Relaxed point defects in Hf3IrGa5 (P-62m)

Each is one defect in a periodic cell, named by the atoms that it adds and removes. Nearby atoms may have rearranged, and its site needn't be the most stable one. Unless it was free, the lattice is the bulk crystal's, which may come from another functional.

One interstitial H atom (Ga10HHf6Ir2), relaxed in r2SCAN with the lattice free:
19
Lattice="-3.3205 -5.7513 0 6.641 0 0 0 0 8.0537" pbc="T T T"
Ga 1.673 -5.749 2.004
Ga -2.487 -4.33 2.004
Ga 3.323 -1.922 1.989
Ga 0.822 -1.437 2.004
Ga 0.003 -3.839 2.127
Hf 2.01 -3.389 4.024
Hf 5.251 -2.326 4.024
Hf 2.709 -0.051 4.024
Ir 0.003 -0.005 4.024
Ga 0.003 -3.839 5.92
Ga 1.673 -5.749 6.043
Ga -2.487 -4.33 6.043
Ga 0.822 -1.437 6.043
Ga 3.323 -1.922 6.059
Hf -0.61 -5.751 8.051
H 0.003 -3.839 8.051
Hf 1.965 -3.414 8.051
Hf -1.346 -2.352 8.051
Ir 0.003 -0.005 8.051
